Relaxed point defects in KCuS4Ir2 (P-3m1)

Each is one defect in a periodic cell, named by the atoms that it adds and removes. Nearby atoms may have rearranged, and its site needn't be the most stable one. Unless it was free, the lattice is the bulk crystal's, which may come from another functional.

One S vacancy (Cu7Ir14K7S27, charge -2), loosely relaxed in r2SCAN:
55
Lattice="7.3015 6.3233 0 -1.8254 9.4849 0 0 0 13.3435" pbc="T T T"
K 0.002 6.313 0.01
K 3.636 6.323 0.008
K 1.826 9.494 0.032
K 3.662 12.649 0.03
K -0.006 0.069 0.076
K 1.788 3.122 0.075
K 5.541 9.44 0.117
S 1.819 5.247 2.228
S 5.47 5.299 2.24
S -0.022 8.442 2.221
S 3.656 8.433 2.247
S 1.808 11.596 2.269
S 5.469 11.579 2.257
Ir 0.014 4.15 3.389
Ir 3.632 4.232 3.407
Ir 1.803 7.365 3.374
Ir 5.51 7.411 3.368
Ir 3.638 10.526 3.422
Ir -0.073 10.613 3.399
Ir 5.476 13.7 3.4
S 1.785 3.17 4.529
S -0.001 6.31 4.521
S 7.281 6.382 4.485
S 1.794 9.45 4.523
S 5.515 9.454 4.498
S 3.634 12.656 4.536
S 3.598 6.318 4.564
Cu -0.003 0.06 6.634
Cu 1.824 3.815 6.644
Cu 0.579 6.109 6.634
Cu 5.544 9.455 6.648
Cu 3.096 6.043 6.67
Cu 1.824 9.259 6.658
Cu 3.602 12.701 6.665
S 0.009 0.007 8.776
S 1.835 3.21 8.772
S 0.051 6.299 8.778
S 3.636 6.308 8.797
S 1.848 9.475 8.789
S 5.49 9.485 8.79
S 3.666 12.653 8.795
Ir 0.01 2.115 9.924
Ir 5.482 5.26 9.934
Ir 0.018 8.426 9.915
Ir 3.655 8.425 9.933
Ir 1.842 11.599 9.916
Ir 5.485 11.597 9.925
Ir 1.836 5.267 9.993
S -0.015 4.199 11.109
S 3.665 4.194 11.112
S 1.828 7.4 11.1
S 5.475 7.368 11.094
S 0.004 10.546 11.073
S 3.658 10.529 11.103
S 5.497 13.706 11.086

One S vacancy (Cu7Ir14K7S27, charge -1, atomic moments summing to 0.8 μB), loosely relaxed in r2SCAN:
55
Lattice="7.3015 6.3233 0 -1.8254 9.4849 0 0 0 13.3435" pbc="T T T"
K 1.781 3.132 0.049
K -0.004 6.33 0.001
K 3.655 6.324 0.004
K 1.838 9.493 0.027
K 3.667 12.644 0.027
K -0.007 0.073 0.074
K 5.547 9.449 0.117
S 1.823 5.253 2.217
S -0.023 8.446 2.247
S 5.494 5.296 2.266
S 3.668 8.43 2.259
S 1.808 11.594 2.257
S 5.474 11.589 2.266
Ir 0.008 4.152 3.385
Ir 3.637 4.227 3.395
Ir 1.811 7.364 3.383
Ir 5.523 7.415 3.405
Ir 3.64 10.535 3.418
Ir -0.055 10.59 3.424
Ir 5.482 13.703 3.434
S -0.009 0.055 4.514
S 1.79 3.179 4.514
S 0.023 6.281 4.517
S 1.803 9.469 4.512
S 5.515 9.471 4.505
S 3.627 12.653 4.54
S 3.592 6.296 4.559
Cu 0.01 0.059 6.65
Cu 0.492 6.052 6.645
Cu 1.826 9.423 6.649
Cu 5.561 9.51 6.648
Cu 1.815 3.663 6.653
Cu 3.144 6.017 6.667
Cu 3.577 12.675 6.667
S 0.005 0.007 8.779
S 1.832 3.208 8.794
S 0.053 6.297 8.784
S 3.614 6.293 8.789
S 1.839 9.491 8.783
S 5.491 9.492 8.783
S 3.656 12.652 8.793
Ir 0.001 2.111 9.919
Ir 5.473 5.265 9.92
Ir 0.013 8.43 9.906
Ir 3.651 8.424 9.908
Ir 1.837 11.598 9.923
Ir 5.485 11.597 9.916
Ir 1.83 5.268 9.997
S -0.027 4.199 11.106
S 3.667 4.196 11.114
S 1.828 7.406 11.092
S 5.471 7.376 11.075
S -0.003 10.536 11.071
S 3.665 10.526 11.076
S 5.483 13.715 11.072

One K vacancy (Cu7Ir14K6S28, charge -1), loosely relaxed in r2SCAN:
55
Lattice="7.3015 6.3233 0 -1.8254 9.4849 0 0 0 13.3435" pbc="T T T"
K 1.714 9.492 -0.001
S 1.826 5.272 2.23
S 0.002 2.075 2.262
S 5.509 5.288 2.267
S -0.024 8.446 2.264
S 3.647 8.434 2.253
S 1.835 11.598 2.256
S 5.484 11.586 2.255
Ir 0.006 4.199 3.403
Ir 3.656 4.228 3.399
Ir 1.813 7.381 3.403
Ir 5.474 7.381 3.425
Ir -0.002 10.54 3.421
Ir 3.653 10.537 3.412
Ir 5.478 13.698 3.425
S 1.827 3.166 4.537
S 0.004 6.311 4.535
S 3.638 6.32 4.536
S 7.297 6.321 4.544
S 1.825 9.479 4.537
S 5.475 9.49 4.543
S 3.638 12.643 4.535
Cu 1.836 3.192 6.668
Cu 0.028 6.3 6.666
Cu 3.63 6.316 6.667
Cu -1.822 9.485 6.67
Cu 1.855 9.494 6.667
Cu 5.461 9.503 6.674
Cu 3.643 12.623 6.666
S 1.842 3.17 8.797
S 0.011 6.318 8.796
S 3.661 6.332 8.796
S -1.815 9.49 8.794
S 1.848 9.491 8.797
S 5.481 9.496 8.804
S 3.654 12.638 8.796
Ir 0.009 2.112 9.914
Ir 1.837 5.274 9.923
Ir 5.484 5.264 9.908
Ir 0.011 8.431 9.906
Ir 3.669 8.429 9.935
Ir 1.819 11.583 9.932
Ir 5.477 11.61 9.932
S 0.003 4.227 11.078
S 3.651 4.209 11.08
S 1.834 7.377 11.083
S 5.508 7.358 11.066
S -0.025 10.519 11.071
S 3.652 10.54 11.101
S 5.483 13.736 11.07
K 1.766 3.065 13.335
K 3.771 6.318 13.335
K -0.049 6.426 13.336
K 5.531 9.384 13.339
K 3.718 12.743 13.342

One Ir vacancy (Cu7Ir13K7S28, charge -3), loosely relaxed in r2SCAN:
55
Lattice="7.3015 6.3233 0 -1.8254 9.4849 0 0 0 13.3435" pbc="T T T"
K 0.006 6.19 0.007
K 3.652 6.321 0.027
K 1.824 3.112 0.105
K -1.761 9.514 0.122
K 1.769 9.521 0.104
S -0.116 2.189 2.123
S 0.003 8.294 2.149
S 1.938 11.656 2.139
S 1.822 5.271 2.247
S 5.481 5.27 2.237
S 3.636 8.435 2.242
S 5.463 11.597 2.242
Ir 0 4.223 3.404
Ir 3.639 4.227 3.4
Ir 1.836 7.385 3.412
Ir 5.466 7.372 3.386
Ir 3.652 10.521 3.414
Ir 5.452 13.7 3.418
S 0.001 6.31 4.541
S 3.661 6.327 4.514
S 5.457 9.467 4.536
S 3.632 12.665 4.534
S 1.814 3.302 4.619
S 7.154 6.265 4.626
S 1.958 9.396 4.643
Cu 1.791 3.808 6.674
Cu 0.262 6.092 6.665
Cu 6.653 6.054 6.681
Cu 3.795 6.402 6.681
Cu 2.447 9.129 6.687
Cu 5.138 9.251 6.669
Cu 3.664 13.075 6.654
S 1.824 3.233 8.753
S 0.043 6.289 8.789
S 7.247 6.301 8.757
S 1.902 9.458 8.759
S 5.439 9.467 8.796
S 3.665 12.707 8.778
S 3.67 6.335 8.861
Ir -0.003 2.103 9.88
Ir 0.014 8.426 9.861
Ir 1.83 11.609 9.861
Ir 5.476 11.602 9.908
Ir 1.824 5.265 9.982
Ir 5.49 5.268 9.991
Ir 3.654 8.441 9.999
S 0.007 10.536 11.008
S -0.024 4.174 11.064
S 3.635 4.174 11.114
S 1.79 7.406 11.115
S 5.523 7.385 11.129
S 3.616 10.588 11.062
S 5.532 13.712 11.066
K 5.343 9.539 13.341
K 3.746 12.727 13.327

One Ir vacancy (Cu7Ir13K7S28, charge -2, atomic moments summing to 0.8 μB), loosely relaxed in r2SCAN:
55
Lattice="7.3015 6.3233 0 -1.8254 9.4849 0 0 0 13.3435" pbc="T T T"
K 3.653 6.321 0.005
K 1.826 3.108 0.085
K -1.768 9.508 0.083
K 1.778 9.528 0.066
S -0.115 2.173 2.149
S 1.824 5.268 2.246
S 5.48 5.268 2.233
S 0.003 8.299 2.184
S 3.627 8.447 2.233
S 1.944 11.645 2.161
S 5.473 11.602 2.251
Ir 0.012 4.198 3.405
Ir 3.638 4.209 3.4
Ir 1.818 7.404 3.405
Ir 5.45 7.371 3.375
Ir 3.661 10.522 3.423
Ir 5.467 13.717 3.405
S -0.003 6.311 4.543
S 3.655 6.32 4.508
S 5.458 9.456 4.538
S 3.641 12.664 4.537
S 1.817 3.339 4.635
S 7.131 6.269 4.638
S 1.977 9.396 4.655
Cu 1.781 3.812 6.693
Cu 0.23 6.111 6.667
Cu 6.653 6.054 6.694
Cu 3.787 6.405 6.676
Cu 2.454 9.132 6.701
Cu 5.17 9.246 6.671
Cu 3.671 13.056 6.658
S 1.819 3.228 8.764
S 0.04 6.288 8.791
S 7.247 6.299 8.764
S 1.901 9.459 8.766
S 5.438 9.465 8.798
S 3.667 12.707 8.78
S 3.668 6.335 8.855
Ir -0.009 2.102 9.883
Ir 0.016 8.422 9.863
Ir 1.831 11.61 9.861
Ir 5.476 11.599 9.909
Ir 1.824 5.267 9.979
Ir 5.485 5.27 9.991
Ir 3.653 8.437 9.997
S 0.006 10.535 11.003
S -0.021 4.177 11.064
S 3.633 4.174 11.112
S 1.791 7.404 11.113
S 5.52 7.385 11.13
S 3.618 10.584 11.058
S 5.528 13.71 11.061
K 0.009 6.21 13.334
K 5.359 9.539 13.334
K 3.737 12.717 13.312

One interstitial S atom (Cu7Ir14K7S29, charge -2), loosely relaxed in r2SCAN:
57
Lattice="7.3015 6.3233 0 -1.8254 9.4849 0 0 0 13.3435" pbc="T T T"
K -0.005 6.332 0.018
K 1.869 9.507 0.01
S 1.86 5.243 2.145
S -0.017 2.055 2.188
S 0.032 8.448 2.205
S 3.674 8.438 2.245
S 5.387 11.634 2.168
S 5.477 5.28 2.251
S 1.833 11.587 2.26
Ir -0.027 4.214 3.223
Ir 1.834 7.352 3.326
Ir 5.48 13.705 3.349
Ir 3.643 4.218 3.377
Ir 5.484 7.382 3.409
Ir -0.01 10.535 3.376
Ir 3.645 10.54 3.403
S 1.695 3.226 4.432
S 0.013 6.249 4.471
S 3.62 6.308 4.524
S 1.812 9.382 4.504
S -1.81 9.486 4.53
S 5.538 9.524 4.526
S 3.707 12.682 4.509
S 1.504 11.734 6.428
Cu 0.163 5.685 6.636
Cu 0.105 0.14 6.67
Cu 1.44 3.386 6.658
Cu 3.519 6.207 6.668
Cu 1.716 9.565 6.669
Cu 6.122 9.733 6.666
Cu 3.495 12.626 6.669
S 0.02 0.028 8.813
S 0.032 6.288 8.784
S 3.644 6.31 8.814
S 1.861 9.432 8.808
S 5.535 9.489 8.793
S 3.718 12.654 8.806
S 1.75 3.224 8.855
Ir 5.489 5.256 9.939
Ir 0.022 8.429 9.936
Ir 3.658 8.422 9.948
Ir 1.842 11.59 9.899
Ir 0.011 2.122 9.997
Ir 1.819 5.274 9.995
Ir 5.498 11.587 9.954
S 0.002 4.222 11.149
S 3.663 4.198 11.088
S 1.826 7.405 11.116
S 5.48 7.36 11.115
S 0.037 10.527 11.089
S 3.649 10.538 11.066
S 5.487 13.696 11.085
K 1.836 3.116 13.336
K 3.665 6.329 13.317
K -1.808 9.445 13.302
K 5.468 9.493 13.332
K 3.613 12.672 13.301

One interstitial S atom (Cu7Ir14K7S29, charge -1, atomic moments summing to 0.8 μB), relaxed in r2SCAN:
57
Lattice="7.3015 6.3233 0 -1.8254 9.4849 0 0 0 13.3435" pbc="T T T"
K 1.838 3.112 0.013
K 0.013 6.328 0.006
S -0.016 2.06 2.199
S 1.853 5.274 2.192
S 5.47 5.284 2.235
S 0.056 8.464 2.221
S 5.412 11.62 2.153
S 3.655 8.428 2.273
S 1.831 11.586 2.259
Ir -0.027 4.213 3.253
Ir 5.486 13.708 3.326
Ir 3.645 4.23 3.378
Ir 1.829 7.371 3.393
Ir 5.482 7.374 3.412
Ir 0.001 10.545 3.396
Ir 3.647 10.546 3.402
S 1.702 3.224 4.446
S -0.02 6.26 4.476
S 3.642 6.298 4.538
S -1.82 9.467 4.524
S 1.816 9.455 4.547
S 5.524 9.522 4.518
S 3.734 12.687 4.471
S 1.72 12.167 6.499
Cu -0.059 5.863 6.635
Cu 1.432 3.398 6.663
Cu 3.662 6.02 6.662
Cu 7.257 6.297 6.667
Cu 5.952 9.731 6.662
Cu 1.764 9.962 6.655
Cu 3.86 12.708 6.665
S 0.004 6.243 8.791
S 3.654 6.255 8.79
S 1.829 9.447 8.753
S 5.534 9.477 8.8
S 3.747 12.613 8.844
S 5.464 15.791 8.809
S 1.724 3.147 8.856
Ir 5.479 5.228 9.948
Ir 0.009 8.399 9.9
Ir 3.644 8.392 9.887
Ir 1.829 11.543 9.906
Ir -0.011 2.079 9.995
Ir 1.819 5.229 9.962
Ir 5.501 11.551 9.98
S 3.643 4.17 11.082
S 5.433 7.333 11.101
S 1.829 7.374 11.055
S 0.026 10.486 11.068
S 3.634 10.485 11.054
S 5.495 13.676 11.099
S 0.014 4.178 11.155
K 3.634 6.313 13.315
K 1.868 9.481 13.338
K 5.457 9.465 13.334
K 3.615 12.642 13.285
K 5.482 15.771 13.309

One interstitial K atom (Cu7Ir14K8S28, charge +1), loosely relaxed in r2SCAN:
57
Lattice="7.3015 6.3233 0 -1.8254 9.4849 0 0 0 13.3435" pbc="T T T"
K 0.003 6.324 0.005
S 0.016 2.064 2.242
S 1.869 5.233 2.199
S 5.44 5.277 2.239
S 0.018 8.489 2.199
S 3.68 8.455 2.234
S 5.423 11.574 2.193
S 1.824 11.592 2.327
Ir -0.014 4.211 3.302
Ir 1.834 7.366 3.307
Ir 5.479 13.712 3.303
Ir 3.643 4.225 3.449
Ir 5.474 7.375 3.402
Ir 3.659 10.531 3.443
Ir -0.008 10.528 3.457
S -0.005 6.318 4.42
S 1.71 3.224 4.54
S 3.615 6.354 4.512
S 1.819 9.354 4.542
S 5.516 9.491 4.51
S 3.755 12.697 4.533
S 5.453 15.76 4.516
K 1.816 11.595 6.497
Cu 1.06 3.636 6.615
Cu -0.011 6.32 6.59
Cu 3.48 6.468 6.645
Cu 1.831 8.611 6.616
Cu 5.688 9.573 6.642
Cu 4.426 13.057 6.602
Cu 5.423 15.595 6.65
S 1.716 3.233 8.681
S 1.831 9.352 8.687
S 3.775 12.708 8.679
S 0.004 6.319 8.764
S 3.643 6.328 8.773
S -1.82 9.468 8.778
S 5.499 9.495 8.772
Ir 1.829 11.588 9.747
Ir 0.003 2.113 9.892
Ir 1.82 5.265 9.893
Ir 5.488 5.258 9.889
Ir 0.008 8.42 9.894
Ir 3.646 8.422 9.889
Ir 5.479 11.597 9.891
S 3.644 4.148 10.966
S 5.476 7.369 11.047
S 0.055 10.561 10.966
S 3.6 10.568 10.964
S 0.001 4.209 11.058
S 1.829 7.375 11.057
S 5.472 13.696 11.055
K 1.837 3.12 13.314
K 3.652 6.303 13.26
K -1.809 9.488 13.261
K 1.858 9.511 13.305
K 5.463 9.488 13.26
K 3.613 12.654 13.311

One interstitial Ir atom (Cu7Ir15K7S28, charge +3), relaxed in r2SCAN:
57
Lattice="7.3015 6.3233 0 -1.8254 9.4849 0 0 0 13.3435" pbc="T T T"
S 1.823 11.588 2.247
S -0.002 2.082 2.291
S 1.844 5.244 2.264
S 5.456 5.281 2.296
S 0.014 8.449 2.269
S 3.676 8.437 2.293
S 5.44 11.584 2.27
Ir -0.057 4.236 3.434
Ir 1.834 7.314 3.43
Ir 5.523 13.73 3.44
Ir 3.652 4.178 3.485
Ir 5.474 7.376 3.454
Ir 3.618 10.547 3.48
Ir 0.016 10.555 3.483
S 1.725 3.21 4.525
S 1.813 9.369 4.526
S 3.734 12.702 4.516
S 0.001 0.002 4.573
S -0.002 6.319 4.553
S 3.65 6.304 4.575
S 5.462 9.483 4.577
Ir 1.826 11.588 5.299
Cu 1.805 3.162 6.687
Cu -0.004 6.342 6.682
Cu 3.64 6.304 6.692
Cu -1.806 9.443 6.694
Cu 1.804 9.459 6.687
Cu 5.527 9.481 6.695
Cu 3.649 12.682 6.682
S 1.824 3.17 8.821
S 0.01 6.329 8.809
S 3.661 6.335 8.812
S -1.821 9.482 8.817
S 1.831 9.488 8.823
S 5.496 9.486 8.815
S 3.663 12.663 8.817
Ir 0.01 2.101 9.933
Ir 1.84 5.274 9.922
Ir 5.473 5.275 9.932
Ir -0.002 8.434 9.926
Ir 3.661 8.438 9.926
Ir 1.83 11.599 9.947
Ir 5.478 11.591 9.919
S 0.001 4.224 11.067
S 3.648 4.221 11.076
S 1.824 7.377 11.069
S 5.476 7.379 11.073
S 0.004 10.531 11.075
S 3.661 10.541 11.066
S 5.479 13.697 11.074
K 1.808 3.152 13.276
K 0.003 6.321 13.306
K 3.652 6.337 13.295
K 7.284 6.314 13.294
K 1.848 9.48 13.279
K 5.492 9.483 13.292
K 3.649 12.664 13.28

One interstitial Ir atom (Cu7Ir15K7S28, charge +1), loosely relaxed in r2SCAN:
57
Lattice="7.3015 6.3233 0 -1.8254 9.4849 0 0 0 13.3435" pbc="T T T"
K 0.013 6.35 0.014
S 5.472 5.288 2.228
S 3.67 8.44 2.241
S 1.885 11.667 2.224
S 0.055 2.099 2.312
S 1.817 5.277 2.279
S 0.001 8.473 2.28
S 5.501 11.564 2.267
Ir 0.121 10.629 3.338
Ir 0.011 4.216 3.445
Ir 3.674 4.242 3.405
Ir 1.808 7.38 3.418
Ir 5.495 7.372 3.435
Ir 3.649 10.555 3.384
Ir 5.447 13.686 3.398
S 3.641 6.344 4.537
S 3.64 12.637 4.525
S 1.858 3.185 4.557
S -0.024 6.358 4.569
S 1.836 9.406 4.59
S 5.457 9.474 4.555
S 6.919 6.07 4.741
Ir -0.282 9.682 5.74
Cu 1.782 2.61 6.648
Cu -0.179 7.194 6.636
Cu 3.93 6.443 6.666
Cu 5.355 9.356 6.677
Cu 3.751 12.851 6.662
Cu 2.054 9.384 6.751
Cu 6.664 5.82 6.89
S 1.859 3.155 8.732
S 0.007 6.421 8.701
S 3.735 6.382 8.793
S 5.493 9.508 8.796
S 3.674 12.708 8.794
S -1.796 9.503 8.873
S 1.87 9.513 8.862
Ir 1.851 5.312 9.82
Ir 0.037 2.154 9.913
Ir 0.03 8.443 9.948
Ir 3.694 8.464 9.946
Ir 1.846 11.635 9.912
Ir 5.507 11.647 9.878
Ir 5.506 5.302 9.965
S 0.042 4.286 10.997
S 3.615 4.253 11.042
S 1.845 7.363 11.055
S 5.512 7.418 11.104
S 0.031 10.593 11.084
S 3.697 10.587 11.074
S 5.514 13.706 11.081
K 1.814 3.2 13.329
K 3.651 6.336 13.322
K -1.784 9.501 13.322
K 1.852 9.499 13.306
K 5.545 9.51 13.311
K 3.673 12.695 13.275

One interstitial Ir atom (Cu7Ir15K7S28, charge +2, atomic moments summing to 0.9 μB), loosely relaxed in r2SCAN:
57
Lattice="7.3015 6.3233 0 -1.8254 9.4849 0 0 0 13.3435" pbc="T T T"
K 0.018 6.345 0.001
S 5.461 5.276 2.242
S 3.669 8.429 2.249
S 0.036 2.122 2.308
S 1.801 5.265 2.297
S -0.009 8.46 2.289
S 1.855 11.64 2.261
S 5.502 11.563 2.282
Ir 0.072 10.616 3.345
Ir 3.659 4.221 3.42
Ir 1.807 7.372 3.425
Ir 5.488 7.365 3.443
Ir 3.644 10.547 3.383
Ir 5.437 13.682 3.414
Ir -0.007 4.213 3.482
S 3.638 6.334 4.54
S 3.633 12.625 4.533
S 1.841 3.17 4.565
S -0.026 6.37 4.584
S 1.827 9.412 4.577
S 5.438 9.463 4.56
S 6.909 6.063 4.756
Ir -0.296 9.715 5.772
Cu -0.158 7.31 6.642
Cu 1.826 2.636 6.655
Cu 3.928 6.41 6.668
Cu 2.058 9.448 6.733
Cu 5.353 9.355 6.675
Cu 3.713 12.837 6.667
Cu 6.636 5.826 6.906
S 1.875 3.152 8.745
S 0.021 6.397 8.681
S 3.743 6.379 8.788
S 1.89 9.526 8.847
S 5.507 9.508 8.787
S 3.681 12.708 8.795
S -1.781 9.512 8.868
Ir 1.862 5.309 9.811
Ir 0.041 2.151 9.905
Ir 0.046 8.444 9.908
Ir 3.709 8.466 9.931
Ir 1.859 11.635 9.914
Ir 5.521 11.64 9.861
Ir 5.518 5.307 9.954
S 0.051 4.281 10.99
S 3.633 4.261 11.038
S 1.854 7.365 11.031
S 5.517 7.419 11.094
S 0.042 10.578 11.073
S 3.714 10.586 11.062
S 5.532 13.706 11.057
K 1.824 3.203 13.309
K 3.648 6.337 13.322
K -1.791 9.498 13.32
K 1.863 9.489 13.295
K 5.539 9.515 13.304
K 3.672 12.681 13.279

S in place of one K atom (Cu7Ir14K6S29, charge -1), loosely relaxed in r2SCAN:
56
Lattice="7.3015 6.3233 0 -1.8254 9.4849 0 0 0 13.3435" pbc="T T T"
K -0.078 6.437 0.015
K 1.724 9.519 0.014
K 3.776 12.954 0.02
K 3.535 6.225 0.1
K 5.442 9.583 0.105
S 1.72 5.253 2.284
S 5.395 5.323 2.349
S -0.113 8.505 2.26
S 3.581 8.456 2.252
S 1.75 11.66 2.269
S 5.423 11.652 2.295
S -0.082 2.144 2.359
Ir 1.73 7.417 3.381
Ir 3.571 10.575 3.395
Ir -0.083 4.25 3.484
Ir 3.565 4.258 3.468
Ir 5.383 7.424 3.468
Ir -0.083 10.58 3.46
Ir 5.393 13.751 3.45
S 1.79 9.488 4.548
S 3.571 12.659 4.547
S 1.738 3.191 4.576
S -0.06 6.388 4.559
S 3.525 6.388 4.561
S 7.218 6.36 4.555
S 5.341 9.533 4.571
Cu -1.773 9.424 6.641
Cu 3.698 12.477 6.646
Cu 1.869 3.237 6.672
Cu 0.156 6.358 6.671
Cu 3.469 6.61 6.691
Cu 2.192 9.269 6.666
Cu 5.121 9.448 6.693
S -1.673 9.403 8.728
S 1.965 3.139 8.769
S 0.127 6.243 8.789
S 3.719 6.326 8.807
S 2.01 9.387 8.812
S 5.515 9.403 8.799
S 3.77 12.55 8.751
Ir 0.124 2.036 9.831
Ir 5.596 5.197 9.827
Ir 1.931 5.212 9.93
Ir 0.123 8.356 9.88
Ir 1.944 11.524 9.877
Ir 5.573 11.526 9.891
Ir 3.764 8.366 10.048
S 3.76 4.148 11.041
S 5.729 7.223 10.958
S 0.103 10.479 10.985
S 5.571 13.643 10.981
S 0.08 4.136 11.05
S 1.885 7.309 11.129
S 3.74 10.535 11.118
S 6.366 6.848 12.852
K 1.62 2.873 13.335

S in place of one K atom (Cu7Ir14K6S29, charge -2, atomic moments summing to 0.7 μB), loosely relaxed in r2SCAN:
56
Lattice="7.3015 6.3233 0 -1.8254 9.4849 0 0 0 13.3435" pbc="T T T"
S -0.002 2.118 2.336
S 1.822 5.27 2.252
S 5.472 5.269 2.333
S 0.004 8.43 2.336
S 3.636 8.43 2.263
S 1.829 11.606 2.263
S 5.486 11.585 2.26
Ir 3.647 4.219 3.447
Ir 5.471 7.382 3.444
Ir -0.005 10.54 3.445
Ir 3.648 10.538 3.415
Ir 5.471 13.698 3.447
Ir -0.005 4.216 3.453
Ir 1.82 7.377 3.453
S 1.829 9.487 4.546
S 5.459 9.495 4.549
S 3.635 12.632 4.546
S 1.803 3.158 4.559
S -0.001 6.335 4.561
S 3.656 6.305 4.561
S 7.292 6.321 4.555
Cu 1.818 3.162 6.672
Cu 0.01 6.336 6.674
Cu 3.678 6.287 6.674
Cu 7.298 6.323 6.668
Cu 1.802 9.524 6.662
Cu 5.466 9.477 6.664
Cu 3.659 12.648 6.661
S 1.842 3.179 8.786
S 0.019 6.317 8.789
S 3.648 6.326 8.789
S -1.816 9.492 8.779
S 1.823 9.507 8.774
S 5.479 9.477 8.777
S 3.673 12.655 8.774
Ir 0.009 2.113 9.888
Ir 1.832 5.271 9.918
Ir 5.483 5.273 9.888
Ir 0.005 8.432 9.887
Ir 3.657 8.434 9.883
Ir 1.829 11.594 9.886
Ir 5.481 11.598 9.881
S 5.475 7.382 10.998
S 0.007 10.543 11.002
S 5.479 13.696 10.998
S -0.009 4.228 11.071
S 3.651 4.206 11.072
S 1.839 7.381 11.069
S 3.654 10.542 11.082
S 0.002 0.003 13.338
K 1.687 2.957 13.337
K 3.903 6.313 13.336
K -0.115 6.56 13.335
K 5.593 9.254 13.341
K 1.574 9.5 13.339
K 3.791 12.857 13.339

S in place of one Cu atom (Cu6Ir14K7S29, charge +1), loosely relaxed in r2SCAN:
56
Lattice="7.3015 6.3233 0 -1.8254 9.4849 0 0 0 13.3435" pbc="T T T"
K 0.004 0.012 -0.001
K 1.84 3.181 0.002
K 3.646 6.314 0.012
K 1.843 9.486 0.013
S -0.021 2.135 2.259
S 1.83 5.265 2.288
S 5.46 5.268 2.288
S 0.014 8.405 2.253
S 3.661 8.427 2.273
S 1.818 11.598 2.276
S 5.475 11.601 2.272
Ir -0.003 4.219 3.425
Ir 3.636 4.209 3.442
Ir 1.829 7.376 3.424
Ir -0.012 10.535 3.407
Ir 3.642 10.538 3.42
Ir 5.472 7.39 3.47
Ir 5.481 13.697 3.45
S 5.475 15.805 4.413
S 0.01 6.32 4.549
S 1.806 3.138 4.574
S 3.634 6.314 4.561
S 1.81 9.49 4.563
S 5.469 9.509 4.554
S 3.64 12.629 4.555
Cu 1.503 2.519 6.678
Cu 3.579 6.337 6.668
Cu 0.012 6.365 6.675
Cu 1.172 9.518 6.672
Cu 5.517 9.563 6.675
S -1.049 9.876 6.717
Cu 3.705 12.556 6.667
S 1.826 3.162 8.769
S 0.007 6.332 8.804
S 3.641 6.339 8.773
S 1.821 9.485 8.78
S 5.497 9.496 8.798
S 3.679 12.624 8.779
S -1.764 9.521 8.901
Ir 0.02 2.116 9.934
Ir 1.838 5.279 9.913
Ir 5.482 5.268 9.852
Ir 0.016 8.435 9.932
Ir 3.656 8.435 9.901
Ir 1.832 11.597 9.906
Ir 5.486 11.59 9.93
S 3.681 4.231 11.03
S 0.016 4.22 11.083
S 1.844 7.38 11.075
S 5.458 7.362 11.06
S 3.647 10.536 11.057
S 0.033 10.558 11.094
S 5.457 13.698 11.071
K 0.007 6.32 13.329
K 5.466 9.488 13.309
K 3.647 12.639 13.341

S in place of one Ir atom (Cu7Ir13K7S29, charge +1), loosely relaxed in r2SCAN:
56
Lattice="7.3015 6.3233 0 -1.8254 9.4849 0 0 0 13.3435" pbc="T T T"
S 1.82 5.288 2.211
S 5.475 5.266 2.208
S 3.642 8.457 2.207
S 5.462 11.609 2.208
S 0.054 2.096 2.303
S 0.005 8.489 2.306
S 1.749 11.574 2.336
Ir 0.009 4.224 3.383
Ir 3.636 4.24 3.407
Ir 1.836 7.405 3.399
Ir 5.481 7.391 3.365
Ir 3.645 10.534 3.405
Ir 5.463 13.723 3.393
S 0.012 10.575 3.551
S -0.008 6.318 4.51
S 3.667 6.356 4.482
S 5.461 9.492 4.508
S 3.655 12.671 4.522
S 1.806 3.417 4.637
S 7.073 6.229 4.65
S 2.048 9.364 4.679
Cu 0.132 6.148 6.639
Cu 1.738 3.65 6.722
Cu 6.709 6.062 6.729
Cu 3.812 6.48 6.662
Cu 2.446 9.137 6.741
Cu 5.226 9.329 6.653
Cu 3.732 12.905 6.652
S 1.821 3.187 8.786
S 0.027 6.294 8.764
S 3.676 6.342 8.826
S 7.261 6.305 8.783
S 1.882 9.459 8.783
S 5.445 9.463 8.789
S 3.664 12.686 8.777
Ir -0.009 2.1 9.891
Ir 1.82 5.258 9.932
Ir 0.007 8.414 9.864
Ir 1.836 11.593 9.872
Ir 5.476 11.595 9.885
Ir 5.489 5.267 9.961
Ir 3.649 8.436 9.972
S -0.021 4.206 11.043
S 0.005 10.526 11.007
S 5.503 13.685 11.048
S 3.639 4.186 11.067
S 1.793 7.379 11.07
S 5.501 7.383 11.096
S 3.65 10.57 11.053
K 1.806 3.159 13.257
K -0.002 6.328 13.314
K 3.645 6.327 13.259
K -1.803 9.467 13.272
K 1.829 9.505 13.26
K 5.48 9.485 13.31
K 3.635 12.655 13.292
